Relaxed structures from a DFT study of an N vacancy near the interface of Si3N4 on the polar faces of GaN

They can include metastable forms and reference structures, such as a clean host or a free molecule. Learned potentials proposed many of the starting structures, and made any amorphous part.

A reaction's end (Ga75H22N145Si50, charge +2), relaxed in HSE06:
292
Lattice="11.4786 0 0 -0.4415 11.4701 0 -0.2932 -0.2245 23.9293" pbc="T T T"
H 7.224 10.312 0.015
N 10.152 1.235 0.443
N 0.02 6.635 0.537
N 9.175 4.407 0.678
N 6.988 1.967 0.817
N 3.826 2.719 0.841
N 0.753 3.572 0.844
N 6.125 4.989 0.751
N 2.159 8.867 0.825
N 10.529 9.641 0.781
N 4.3 11.087 0.772
N 1.674 0.437 0.877
N 8.295 7.363 0.918
N 5.257 8.083 0.887
N 3.043 5.789 1.03
N 7.407 10.408 1.002
Ga 8.736 2.501 1.23
Ga 0.382 1.674 1.334
Ga 2.564 4.076 1.324
Ga 10.117 7.85 1.337
Ga 9.218 10.973 1.302
Ga 6.522 0.271 1.438
Ga 3.376 0.884 1.428
Ga 5.699 3.185 1.381
Ga 10.929 4.899 1.384
Ga 7.84 5.57 1.441
Ga 4.784 6.274 1.412
Ga 1.741 7.064 1.365
Ga 0.825 10.182 1.384
Ga 6.995 8.623 1.548
Ga 3.911 9.34 1.483
N 0.335 1.74 3.343
N 8.797 2.509 3.262
N 10.929 4.86 3.321
N 10.096 7.853 3.306
N 9.211 10.937 3.29
N 6.527 0.197 3.397
N 3.473 0.925 3.389
N 5.665 3.27 3.353
N 7.86 5.559 3.368
N 4.833 6.335 3.384
N 1.661 7.13 3.35
N 3.902 9.359 3.406
N 0.801 10.138 3.362
N 7.001 8.62 3.455
N 2.524 4.004 3.566
Ga 7.025 1.989 3.943
Ga 3.039 5.935 3.926
Ga 1.676 0.454 3.976
Ga 10.062 1.222 3.986
Ga 4.002 2.633 4.007
Ga 0.638 3.5 3.958
Ga 9.17 4.274 3.971
Ga 6.103 5.038 4.025
Ga -0.071 6.624 4.017
Ga 8.344 7.342 4.011
Ga 2.111 8.896 4.027
Ga 10.518 9.65 3.974
Ga 7.452 10.429 4.003
Ga 5.241 8.105 4.06
Ga 4.352 11.136 4.055
H 2.587 3.979 4.588
N 10.09 1.226 5.949
N 7.002 1.987 5.917
N 9.227 4.265 5.92
N 3.017 5.802 5.921
N 10.528 9.642 5.933
N 1.683 0.483 5.95
N 3.884 2.751 5.961
N 6.119 5.032 5.96
N -0.058 6.56 5.955
N 8.344 7.343 5.95
N 5.225 8.102 5.988
N 2.127 8.883 5.97
N 7.452 10.417 5.953
N 4.336 11.166 5.995
Ga 6.558 0.206 6.606
Ga 3.444 0.959 6.639
Ga 0.353 1.687 6.644
Ga 8.754 2.49 6.591
Ga 5.695 3.247 6.604
Ga 10.992 4.765 6.568
Ga 7.892 5.559 6.572
Ga 4.804 6.315 6.607
Ga 1.709 7.095 6.601
Ga 10.098 7.871 6.609
Ga 7.007 8.627 6.585
Ga 3.894 9.376 6.624
Ga 0.8 10.148 6.629
Ga 9.209 10.895 6.621
Ga 2.696 4.073 6.716
N 8.758 2.493 8.53
N 5.665 3.235 8.54
N 11.011 4.772 8.508
N 7.886 5.56 8.497
N 4.789 6.285 8.542
N 1.722 7.086 8.531
N 10.114 7.897 8.546
N 7 8.625 8.52
N 6.549 0.193 8.558
N 3.448 0.967 8.577
N 0.39 1.737 8.581
N 2.583 4.019 8.593
N 3.894 9.355 8.552
N 0.815 10.15 8.586
N 9.217 10.906 8.569
Ga 9.209 4.294 9.128
Ga -0.049 6.597 9.14
Ga 8.337 7.352 9.13
Ga 10.076 1.222 9.204
Ga 6.994 1.974 9.2
Ga 6.134 5.015 9.171
Ga 3.022 5.826 9.234
Ga 5.239 8.083 9.153
Ga 2.136 8.862 9.233
Ga 7.443 10.395 9.202
Ga 4.325 11.135 9.192
Ga 1.713 0.434 9.294
Ga 3.917 2.73 9.254
Ga 0.827 3.511 9.269
Ga 10.547 9.675 9.299
N 9.21 4.335 11.043
N 8.347 7.372 11.036
N 10.068 1.238 11.132
N 6.147 4.976 11.111
N -0.055 6.624 11.051
N 5.249 8.04 11.08
N 4.282 11.087 11.118
N 6.997 1.96 11.156
N 3.902 2.75 11.185
N 0.834 3.524 11.239
N 3.011 5.8 11.158
N 2.147 8.828 11.178
N 7.431 10.392 11.162
N 1.715 0.421 11.253
N 10.555 9.736 11.317
Ga 6.478 0.155 11.73
Ga 8.779 2.562 11.704
Ga 10.964 4.864 11.669
Ga 7.879 5.618 11.722
Ga 4.808 6.245 11.724
Ga 10.094 7.889 11.739
Ga 7.002 8.581 11.714
Ga 5.675 3.212 11.798
Ga 1.674 7.05 11.829
Ga 3.934 9.274 11.763
Ga 3.486 0.95 11.879
Ga 0.355 1.703 11.856
Ga 2.612 4.048 11.943
Ga 9.128 10.997 11.882
Ga 0.931 10.097 12.02
H 0.22 1.507 13.394
H 3.694 1.092 13.452
N 8.954 2.945 13.549
N 6.113 0.017 13.56
N 10.804 5.189 13.591
N 8.092 5.763 13.63
N 5.024 6.085 13.611
N 9.998 7.805 13.63
N 6.985 8.265 13.597
N 1.399 7.126 13.742
N 4.061 8.669 13.743
N 2.956 4.271 13.809
N 9.036 -0.009 13.936
N 5.585 3.122 13.882
H -0.01 4.526 14.02
N 1.568 9.809 13.957
H 6.553 3.379 14.102
Si 9.161 4.564 14.085
H 4.268 9.6 14.134
Si 8.403 7.405 14.155
Si 5.498 7.596 14.202
Si -0.217 6.828 14.272
Si 4.558 4.637 14.374
H 0.464 2.649 14.476
Si 2.384 8.332 14.486
H 9.332 10.969 14.49
Si 5.631 1.336 14.609
Si 6.97 11.174 14.627
Si 8.854 1.713 14.718
N 0.562 3.397 15.163
N 7.28 1.368 15.298
Si 2.183 3.905 15.283
Si 0.904 10.594 15.255
N 1.534 0.8 15.513
N 9.213 4.315 15.749
N 10.681 10.644 15.676
N 4.671 0.466 15.911
N 10.116 1.832 15.91
N 3.377 2.738 15.856
N 5.696 7.64 15.909
N 8.471 7.846 15.858
N 6.595 10.166 15.928
N -0.388 6.777 16.017
N 4.708 4.826 16.102
Si 10.623 3.456 16.179
N 2.81 8.037 16.172
Si -0.087 0.799 16.284
Si 3.032 1.175 16.286
H 9.043 5.099 16.364
N 1.954 5.248 16.411
Si 7.041 8.579 16.439
Si 9.808 7.573 16.899
Si 4.38 7.923 16.904
N 1.292 10.02 16.893
Si 5.279 10.858 16.92
Si 4.539 3.335 16.996
H 6.421 2.047 17.077
Si 3.447 5.388 17.212
Si 0.496 5.744 17.158
Si -0.36 10.189 17.295
N 4.25 9.572 17.527
N 11.073 4.209 17.621
Si 2.516 9.16 17.596
N 5.693 2.348 17.73
H 6.808 6.043 17.848
N 2.599 1.35 17.933
N 10.307 8.905 17.936
N -0.137 0.305 18.004
N 9.402 6.424 18.092
N 4.063 6.695 18.107
N 6.852 0.111 18.176
N 3.505 3.999 18.217
N 7.088 8.759 18.153
H 2.044 0.611 18.336
N 0.605 6.74 18.592
H 8.756 2.138 18.655
Si 7.932 5.987 18.798
Si 2.674 2.725 18.943
Si 7.374 10.351 18.876
N 9.653 2.202 19.125
Si 10.067 3.885 19.055
Si 5.917 1.265 19.153
N 8.359 4.422 19.345
N 2.113 8.843 19.333
Si 10.367 0.676 19.411
Si 10.568 6.508 19.375
N 8.982 10.665 19.5
Si 10.113 9.291 19.634
Si 6.503 8.117 19.713
Si 4.276 6.276 19.824
Si 1.606 7.263 19.932
N 4.986 -0.069 19.96
N 1.298 3.027 19.973
N 3.796 2.294 20.148
N 10.932 4.975 20.088
N 5.427 4.901 20.194
N 2.565 5.858 20.279
N 7.498 6.854 20.251
N 9.899 7.769 20.32
N 4.897 7.921 20.273
N 6.642 9.746 20.315
N 6.392 2.474 20.371
Si 7.107 4.041 20.43
N 2.141 0.312 20.511
Si 1.132 4.658 20.608
N -0.023 9.882 20.59
Si 1.719 10.056 20.572
Si 3.774 0.725 20.798
Si 4.894 3.359 20.756
Si 4.788 9.731 20.794
Si 1.133 1.596 21.047
N 10.991 0.933 21.138
H -0.382 10.691 21.107
Si 8.689 7.372 21.462
H 0.153 8.223 21.5
N 0.698 7.362 21.555
N 3.144 9.88 21.668
Si 7.266 10.082 21.909
N 8.371 0.273 22.148
N 7.36 4.299 22.173
N 0.781 4.829 22.333
N 8.202 8.735 22.333
H 7.56 0.826 22.442
N 4.513 3.63 22.423
N 9.542 6.023 22.364
N 5.537 10.137 22.404
N 4.072 0.928 22.483
Si 9.805 1.25 22.48
N 1.666 2.295 22.548
N 10.118 3.029 22.531
H 5.478 6.127 22.565
Si -0.174 6.234 22.621
Si 8.963 4.399 22.824
Si 5.785 4.726 22.917
Si 4.056 10.814 22.942
Si 3.425 2.395 23.023
Si 0.363 3.347 23.024
H 1.919 8.647 23.734
H 10.164 9.397 23.69
H 7.954 7.307 23.838
H 5.01 7.919 23.799
